Relaxed structures: I4/mcm V5Si3(100) on P-6m2 MoC(10-10)

2 cells of V5Si3(100) on 10 of MoC(10-10), with [010] along [1-21-9]; the film is strained by −1.9% and −4.6% in the plane and +1.8% along its normal. The learned potential PET-MAD placed the film on the substrate, for up to three pairs of terminations. DFT then relaxed up to 6 Å on each side of the interface, with the rest of the substrate held and the rest of the film rigid, and the same atoms of each slab alone.

The interface (50 C, 50 Mo, 36 Si and 60 V atoms), relaxed in r2SCAN+rVV10:
196
Lattice="-8.459 2.9088 0 -2.8197 -8.7263 0 0 0 40.32" pbc="T T F"
Mo -8.46 -5.822 7.33
Mo -5.64 -5.822 7.33
Mo -2.82 -5.822 7.33
Mo -8.46 -2.913 7.33
Mo -5.64 -2.913 7.33
Mo -2.82 -2.913 7.33
Mo -8.46 -0.005 7.33
Mo -5.64 -0.005 7.33
Mo -2.82 -0.005 7.33
Mo -0.001 -0.005 7.33
C -4.232 -7.277 8.03
C -9.871 -4.368 8.03
C -7.051 -4.368 8.03
C -4.232 -4.368 8.03
C -1.412 -4.368 8.03
C -7.051 -1.46 8.03
C -4.232 -1.46 8.03
C -1.412 -1.46 8.03
C -7.051 1.449 8.03
C -4.232 1.449 8.03
Mo -5.64 -7.272 9.755
Mo -2.821 -7.272 9.755
Mo -8.46 -4.364 9.755
Mo -5.64 -4.364 9.755
Mo -2.821 -4.364 9.755
Mo -8.46 -1.455 9.755
Mo -5.64 -1.455 9.755
Mo -2.821 -1.455 9.755
Mo -8.46 1.454 9.755
Mo -5.64 1.454 9.755
C -9.873 -5.818 10.598
C -7.053 -5.818 10.598
C -4.234 -5.817 10.598
C -9.873 -2.909 10.598
C -7.053 -2.909 10.598
C -4.234 -2.909 10.598
C -1.414 -2.909 10.598
C -7.053 0 10.598
C -4.234 0 10.598
C -1.414 0 10.598
Mo -8.459 -5.817 12.274
Mo -5.639 -5.818 12.274
Mo -2.82 -5.818 12.274
Mo -8.459 -2.909 12.274
Mo -5.639 -2.909 12.274
Mo -2.82 -2.909 12.274
Mo -8.459 0 12.274
Mo -5.639 0 12.274
Mo -2.82 0 12.274
Mo 0 0 12.274
C -4.229 -7.272 13.113
C -9.869 -4.363 13.113
C -7.049 -4.363 13.113
C -4.229 -4.363 13.113
C -1.41 -4.363 13.113
C -7.049 -1.454 13.113
C -4.229 -1.454 13.113
C -1.41 -1.454 13.113
C -7.049 1.454 13.113
C -4.23 1.454 13.113
Mo -5.636 -7.272 14.796
Mo -2.822 -7.274 14.791
Mo -8.462 -4.354 14.783
Mo -5.636 -4.373 14.783
Mo -2.817 -4.362 14.791
Mo -8.462 -1.454 14.796
Mo -5.641 -1.459 14.777
Mo -2.815 -1.448 14.798
Mo -8.463 1.448 14.798
Mo -5.638 1.459 14.777
C -9.879 -5.811 15.605
C -7.042 -5.813 15.633
C -4.223 -5.826 15.622
C -9.875 -2.9 15.622
C -7.056 -2.913 15.633
C -4.218 -2.916 15.605
C -7.059 -0.015 15.605
C -4.22 0.015 15.605
C -1.405 -2.907 15.676
C -1.415 -0.001 15.676
Mo -5.639 0 17.248
Mo -8.471 -5.801 17.267
Mo -5.633 -5.822 17.291
Mo -2.82 -5.818 17.334
Mo -8.465 -2.904 17.292
Mo -5.627 -2.926 17.267
Mo -2.829 -2.902 17.323
Mo -8.461 -0.006 17.346
Mo -2.817 0.006 17.346
Mo -8.45 2.902 17.323
C -4.263 -1.457 17.945
C -7.014 1.457 17.946
C -7.125 -7.197 18.126
C -9.921 -4.359 18.102
C -7.049 -4.363 18.131
C -4.176 -4.368 18.104
C -6.971 -1.529 18.127
C -4.163 -7.35 18.246
C -1.475 -4.285 18.246
C -1.409 -1.454 18.268
V -5.274 -1.342 19.608
V -5.999 1.341 19.608
V -6.774 -5.718 19.661
V -7.319 -3.009 19.662
V -2.628 -7.117 19.76
V -3.006 -4.519 19.76
V -1.189 -2.776 19.848
V -1.627 -0.133 19.848
Si -8.897 -4.95 20.527
Si -5.197 -3.778 20.526
Si -7.45 -0.589 20.56
Si -3.824 0.588 20.561
V -5.119 -6.261 21.447
V -8.974 -2.467 21.447
V -3.691 -1.891 21.443
V -7.583 1.889 21.443
Si -3.519 -7.997 22.009
Si -2.817 -5.818 21.982
Si -2.114 -3.639 22.009
Si -1.407 -1.455 22.01
V -7.755 -6.536 22.137
V -7.046 -4.364 22.131
V -6.338 -2.192 22.136
V -5.637 -0.001 22.145
V -9.74 -4.639 22.873
V -4.353 -4.089 22.873
V -8.339 -0.287 22.885
V -2.934 0.285 22.885
Si -5.995 -5.914 23.722
Si -8.097 -2.814 23.722
Si -4.58 -1.556 23.722
Si -6.693 1.554 23.722
V -3.789 -6.701 24.177
V -1.845 -4.936 24.176
V -2.378 -2.348 24.176
V -0.436 -0.563 24.176
V -8.041 -5.253 24.771
V -6.052 -3.475 24.771
V -6.628 -0.891 24.771
V -4.645 0.89 24.771
Si -10.224 -4.466 25.29
Si -3.869 -4.263 25.29
Si -8.814 -0.103 25.29
Si -2.459 0.1 25.29
V -5.48 -6.116 26.158
V -8.613 -2.613 26.158
V -4.07 -1.752 26.158
V -7.203 1.751 26.158
V -3.522 -7.999 26.882
Si -7.751 -6.546 26.884
V -2.818 -5.817 26.866
Si -7.046 -4.364 26.864
V -2.112 -3.635 26.882
Si -6.341 -2.183 26.884
V -1.408 -1.454 26.866
Si -5.636 -0.001 26.864
V -9.318 -4.794 27.59
V -4.775 -3.933 27.591
V -7.908 -0.431 27.59
V -3.365 0.43 27.591
Si -4.557 -6.446 28.425
Si -9.535 -2.282 28.424
Si -3.147 -2.083 28.425
Si -8.125 2.081 28.424
V -6.747 -5.665 28.972
V -7.344 -3.06 28.973
V -5.337 -1.302 28.972
V -5.934 1.303 28.973
V -2.556 -7.106 29.579
V -3.077 -4.527 29.579
V -1.146 -2.743 29.579
V -1.667 -0.164 29.579
Si -8.795 -4.987 30.03
Si -5.297 -3.741 30.03
Si -7.385 -0.623 30.03
Si -3.887 0.622 30.03
V -5.016 -6.271 30.782
V -9.077 -2.456 30.781
V -3.606 -1.908 30.782
V -7.667 1.907 30.781
V -7.751 -6.545 31.613
V -7.046 -4.359 31.639
V -6.341 -2.182 31.613
V -5.636 0.005 31.639
Si -3.519 -7.999 31.786
Si -2.816 -5.816 31.815
Si -2.11 -3.636 31.786
Si -1.407 -1.452 31.815
V -9.606 -4.684 32.336
V -4.483 -4.034 32.334
V -8.196 -0.321 32.336
V -3.073 0.329 32.334
Si -5.814 -6.004 33.091
Si -8.284 -2.712 33.091
Si -4.404 -1.641 33.091
Si -6.874 1.651 33.091

The strained slab of I4/mcm V5Si3(100) alone (36 Si and 60 V atoms), relaxed in r2SCAN+rVV10:
96
Lattice="-8.459 2.9088 0 -2.8197 -8.7263 0 0 0 26.88" pbc="T T F"
V -6.634 -5.72 6.732
V -7.446 -3.023 6.732
V -5.224 -1.357 6.732
V -6.037 1.34 6.732
V -2.561 -7.104 7.197
V -3.06 -4.548 7.197
V -1.151 -2.741 7.197
V -1.65 -0.185 7.197
Si -8.804 -4.989 7.486
Si -5.276 -3.753 7.486
Si -7.394 -0.626 7.486
Si -3.866 0.61 7.486
V -5.054 -6.256 8.33
V -9.026 -2.487 8.33
V -3.644 -1.893 8.33
V -7.616 1.877 8.33
V -7.745 -6.553 9.138
V -7.04 -4.371 9.149
V -6.335 -2.19 9.138
V -5.63 -0.008 9.149
Si -3.515 -8.007 9.192
Si -2.811 -5.826 9.219
Si -2.105 -3.644 9.192
Si -1.401 -1.463 9.219
V -9.689 -4.675 9.883
V -4.391 -4.068 9.883
V -8.279 -0.312 9.883
V -2.981 0.295 9.883
Si -5.984 -5.93 10.709
Si -8.095 -2.813 10.71
Si -4.575 -1.567 10.709
Si -6.686 1.55 10.71
V -3.808 -6.714 11.292
V -1.813 -4.938 11.292
V -2.398 -2.351 11.292
V -0.403 -0.575 11.292
V -8.028 -5.261 11.803
V -6.051 -3.482 11.803
V -6.618 -0.898 11.803
V -4.642 0.881 11.803
Si -10.217 -4.473 12.329
Si -3.863 -4.27 12.329
Si -8.807 -0.11 12.329
Si -2.453 0.093 12.329
V -5.474 -6.123 13.197
V -8.607 -2.62 13.197
V -4.064 -1.76 13.197
V -7.197 1.743 13.197
V -3.516 -8.006 13.921
Si -7.745 -6.553 13.923
V -2.812 -5.824 13.905
Si -7.04 -4.372 13.903
V -2.106 -3.643 13.921
Si -6.335 -2.19 13.923
V -1.402 -1.461 13.905
Si -5.63 -0.009 13.903
V -9.312 -4.802 14.629
V -4.768 -3.941 14.63
V -7.902 -0.439 14.629
V -3.358 0.422 14.63
Si -4.551 -6.453 15.464
Si -9.529 -2.29 15.463
Si -3.141 -2.09 15.464
Si -8.119 2.073 15.463
V -6.741 -5.673 16.012
V -7.338 -3.068 16.012
V -5.331 -1.31 16.012
V -5.928 1.295 16.012
V -2.55 -7.113 16.618
V -3.071 -4.534 16.618
V -1.14 -2.75 16.618
V -1.661 -0.171 16.618
Si -8.789 -4.994 17.069
Si -5.29 -3.748 17.069
Si -7.379 -0.631 17.069
Si -3.88 0.615 17.069
V -5.009 -6.279 17.821
V -9.071 -2.464 17.82
V -3.599 -1.916 17.821
V -7.661 1.9 17.82
V -7.744 -6.553 18.652
V -7.04 -4.366 18.678
V -6.335 -2.19 18.652
V -5.63 -0.003 18.678
Si -3.513 -8.006 18.825
Si -2.103 -3.643 18.825
Si -2.81 -5.823 18.855
Si -1.4 -1.46 18.855
V -9.6 -4.692 19.375
V -4.477 -4.042 19.373
V -8.19 -0.328 19.375
V -3.067 0.321 19.373
Si -5.808 -6.012 20.13
Si -8.278 -2.719 20.13
Si -4.398 -1.649 20.13
Si -6.868 1.644 20.13

The interface (50 C, 50 Mo, 36 Si and 60 V atoms), relaxed in r2SCAN+rVV10:
196
Lattice="-8.459 2.9088 0 -2.8197 -8.7263 0 0 0 38.4" pbc="T T F"
Mo -8.46 -5.822 6.589
Mo -5.64 -5.822 6.589
Mo -2.82 -5.822 6.589
Mo -8.46 -2.913 6.589
Mo -5.64 -2.913 6.589
Mo -2.82 -2.913 6.589
Mo -8.46 -0.005 6.589
Mo -5.64 -0.005 6.589
Mo -2.82 -0.005 6.589
Mo -0.001 -0.005 6.589
C -4.232 -7.277 7.289
C -9.871 -4.368 7.289
C -7.051 -4.368 7.289
C -4.232 -4.368 7.289
C -1.412 -4.368 7.289
C -7.051 -1.46 7.289
C -4.232 -1.46 7.289
C -1.412 -1.46 7.289
C -7.051 1.449 7.289
C -4.232 1.449 7.289
Mo -5.64 -7.272 9.013
Mo -2.821 -7.272 9.013
Mo -8.46 -4.364 9.013
Mo -5.64 -4.364 9.013
Mo -2.821 -4.364 9.013
Mo -8.46 -1.455 9.013
Mo -5.64 -1.455 9.013
Mo -2.821 -1.455 9.013
Mo -8.46 1.454 9.013
Mo -5.64 1.454 9.013
C -9.873 -5.818 9.857
C -7.053 -5.818 9.857
C -4.234 -5.817 9.857
C -9.873 -2.909 9.857
C -7.053 -2.909 9.857
C -4.234 -2.909 9.857
C -1.414 -2.909 9.857
C -7.053 0 9.857
C -4.234 0 9.857
C -1.414 0 9.857
Mo -8.459 -5.817 11.533
Mo -5.639 -5.818 11.533
Mo -2.82 -5.818 11.533
Mo -8.459 -2.909 11.533
Mo -5.639 -2.909 11.533
Mo -2.82 -2.909 11.533
Mo -8.459 0 11.533
Mo -5.639 0 11.533
Mo -2.82 0 11.533
Mo 0 0 11.533
C -4.229 -7.272 12.372
C -9.869 -4.363 12.372
C -7.049 -4.363 12.372
C -4.229 -4.363 12.372
C -1.41 -4.363 12.372
C -7.049 -1.454 12.372
C -4.229 -1.454 12.372
C -1.41 -1.454 12.372
C -7.049 1.454 12.372
C -4.23 1.454 12.372
Mo -2.821 -7.275 14.044
Mo -8.454 -4.358 14.038
Mo -2.823 -4.368 14.038
Mo -8.457 -1.451 14.044
Mo -2.819 -1.448 14.045
Mo -5.639 1.448 14.046
Mo -5.639 -7.272 14.055
Mo -5.639 -4.363 14.06
Mo -5.638 -1.454 14.055
Mo -8.459 1.454 14.051
C -9.87 -5.819 14.865
C -7.037 -5.814 14.887
C -4.233 -5.814 14.898
C -9.868 -2.909 14.852
C -7.044 -2.912 14.898
C -4.241 -2.913 14.887
C -1.407 -2.907 14.865
C -7.053 -0.006 14.876
C -4.229 0 14.882
C -1.405 0.007 14.876
Mo -8.458 -5.782 16.502
Mo -2.792 -5.805 16.532
Mo -8.486 -2.921 16.532
Mo -2.82 -2.944 16.502
Mo -5.621 -0.014 16.549
Mo -2.837 0.014 16.549
Mo -11.271 -5.816 16.555
Mo -5.661 -5.811 16.591
Mo -5.617 -2.916 16.591
Mo -8.466 -0.001 16.555
C -4.213 -7.355 17.28
C -7.065 -1.372 17.28
C -1.405 -1.363 17.306
C -7.053 1.363 17.306
C -9.799 -4.381 17.366
C -1.479 -4.345 17.366
C -6.981 -7.265 17.539
C -4.244 -4.382 17.476
C -7.033 -4.344 17.476
C -4.297 -1.462 17.54
Si -4.137 -6.15 18.639
Si -7.14 -2.577 18.639
Si -2.725 -1.791 18.591
Si -5.732 1.791 18.591
V -8.393 -4.545 19.039
V -2.884 -4.182 19.039
V -6.909 -0.196 19.097
V -1.548 0.196 19.097
V -5.639 -4.363 19.323
V -4.229 0 19.379
V -6.343 -6.552 19.741
Si -10.605 -5.087 19.707
V -4.935 -2.175 19.74
Si -9.131 -0.731 19.707
Si -9.868 -2.909 19.942
Si -8.459 1.454 19.866
V -3.631 -6.332 20.84
V -7.646 -2.395 20.84
V -2.206 -1.987 20.813
V -6.252 1.986 20.813
Si -7.314 -4.921 21.335
Si -3.963 -3.806 21.335
Si -5.897 -0.559 21.363
Si -2.561 0.558 21.363
V -1.679 -4.476 22.006
V -9.599 -4.25 22.006
V -0.278 -0.139 21.992
V -8.179 0.139 21.992
V -5.349 -5.684 22.543
V -5.929 -3.043 22.543
V -3.937 -1.333 22.541
V -4.521 1.332 22.542
Si -3.147 -6.426 23.14
Si -8.13 -2.3 23.14
Si -1.734 -2.062 23.134
Si -6.724 2.063 23.134
V -7.91 -4.794 23.944
V -3.367 -3.934 23.944
V -6.5 -0.431 23.944
V -1.957 0.429 23.944
Si -6.343 -6.546 24.65
V -10.574 -5.089 24.652
Si -5.638 -4.364 24.671
V -9.868 -2.908 24.669
Si -4.933 -2.183 24.65
V -9.164 -0.726 24.652
Si -4.228 -0.001 24.671
V -8.458 1.455 24.669
V -4.071 -6.115 25.377
V -7.205 -2.613 25.376
V -2.661 -1.752 25.377
V -5.795 1.751 25.376
Si -8.815 -4.465 26.244
Si -2.459 -4.261 26.245
Si -7.405 -0.102 26.244
Si -1.049 0.102 26.245
V -6.632 -5.246 26.769
V -4.643 -3.478 26.77
V -5.222 -0.882 26.769
V -3.233 0.886 26.77
V -2.417 -6.697 27.242
V -1.007 -2.334 27.242
V -8.858 -2.029 27.241
V -7.449 2.334 27.241
Si -4.59 -5.923 27.86
Si -6.685 -2.802 27.859
Si -3.18 -1.56 27.86
Si -5.276 1.561 27.859
V -8.267 -4.67 28.672
V -3.004 -4.055 28.67
V -6.857 -0.307 28.672
V -1.594 0.308 28.67
Si -10.57 -5.09 29.315
Si -9.864 -2.909 29.294
Si -9.16 -0.726 29.315
Si -8.455 1.455 29.294
V -5.638 -4.362 29.441
V -4.229 0.001 29.441
V -6.343 -6.544 29.46
V -4.934 -2.181 29.46
V -3.639 -6.261 30.209
V -7.633 -2.466 30.21
V -2.229 -1.898 30.209
V -6.224 1.897 30.21
Si -7.433 -4.963 31.062
Si -3.838 -3.761 31.058
Si -6.023 -0.6 31.062
Si -2.429 0.602 31.058
V -1.596 -4.56 31.337
V -9.676 -4.168 31.336
V -0.186 -0.197 31.337
V -8.266 0.195 31.336
V -5.24 -5.707 31.824
V -6.032 -3.015 31.823
V -3.83 -1.344 31.824
V -4.622 1.348 31.823

The strained slab of I4/mcm V5Si3(100) alone (36 Si and 60 V atoms), relaxed in r2SCAN+rVV10:
96
Lattice="-8.459 2.9088 0 -2.8197 -8.7263 0 0 0 26.88" pbc="T T F"
Si -4.373 -6.015 6.714
Si -6.899 -2.711 6.714
Si -2.963 -1.652 6.714
Si -5.49 1.652 6.714
V -8.205 -4.686 7.489
V -3.066 -4.041 7.489
V -6.796 -0.323 7.489
V -1.656 0.322 7.489
Si -10.57 -5.091 8.01
Si -9.866 -2.909 7.968
Si -9.16 -0.728 8.01
Si -8.456 1.454 7.968
V -5.636 -4.364 8.132
V -4.226 0 8.132
V -6.341 -6.546 8.159
V -4.931 -2.183 8.159
V -3.593 -6.291 9.035
V -7.679 -2.438 9.035
V -2.183 -1.928 9.035
V -6.269 1.925 9.035
Si -7.376 -4.985 9.778
Si -3.896 -3.744 9.779
Si -5.966 -0.622 9.778
Si -2.486 0.619 9.779
V -1.669 -4.532 10.239
V -9.603 -4.196 10.239
V -0.259 -0.169 10.239
V -8.193 0.167 10.239
V -5.327 -5.668 10.846
V -5.946 -3.061 10.847
V -3.917 -1.305 10.846
V -4.536 1.302 10.847
Si -3.143 -6.447 11.406
Si -8.129 -2.28 11.406
Si -1.733 -2.084 11.406
Si -6.719 2.083 11.406
V -7.907 -4.795 12.251
V -3.364 -3.935 12.251
V -6.497 -0.432 12.251
V -1.954 0.428 12.251
Si -6.34 -6.547 12.957
V -10.571 -5.09 12.959
Si -5.635 -4.365 12.978
V -9.865 -2.909 12.976
Si -4.93 -2.183 12.957
V -9.161 -0.727 12.959
Si -4.225 -0.002 12.978
V -8.455 1.454 12.976
V -4.069 -6.116 13.684
V -7.202 -2.614 13.683
V -2.659 -1.753 13.684
V -5.793 1.75 13.683
Si -8.812 -4.466 14.551
Si -2.456 -4.262 14.552
Si -7.403 -0.103 14.551
Si -1.047 0.101 14.552
V -6.629 -5.247 15.077
V -4.64 -3.479 15.077
V -5.219 -0.883 15.077
V -3.23 0.885 15.077
V -2.414 -6.698 15.549
V -1.004 -2.335 15.549
V -8.856 -2.03 15.549
V -7.446 2.333 15.549
Si -4.587 -5.924 16.167
Si -6.683 -2.803 16.166
Si -3.178 -1.561 16.167
Si -5.273 1.56 16.166
V -8.265 -4.671 16.979
V -3.001 -4.056 16.977
V -6.855 -0.308 16.979
V -1.591 0.307 16.977
Si -10.567 -5.091 17.622
Si -9.862 -2.91 17.601
Si -9.158 -0.727 17.622
Si -8.452 1.454 17.601
V -5.636 -4.363 17.748
V -4.226 0 17.748
V -6.341 -6.545 17.767
V -4.931 -2.182 17.767
V -3.636 -6.262 18.517
V -7.631 -2.467 18.518
V -2.227 -1.899 18.517
V -6.221 1.896 18.518
Si -7.431 -4.964 19.37
Si -3.836 -3.762 19.365
Si -6.021 -0.601 19.37
Si -2.426 0.601 19.365
V -1.594 -4.561 19.644
V -9.673 -4.169 19.643
V -0.184 -0.198 19.644
V -8.263 0.194 19.643
V -5.238 -5.708 20.131
V -6.029 -3.016 20.13
V -3.828 -1.345 20.131
V -4.619 1.347 20.13
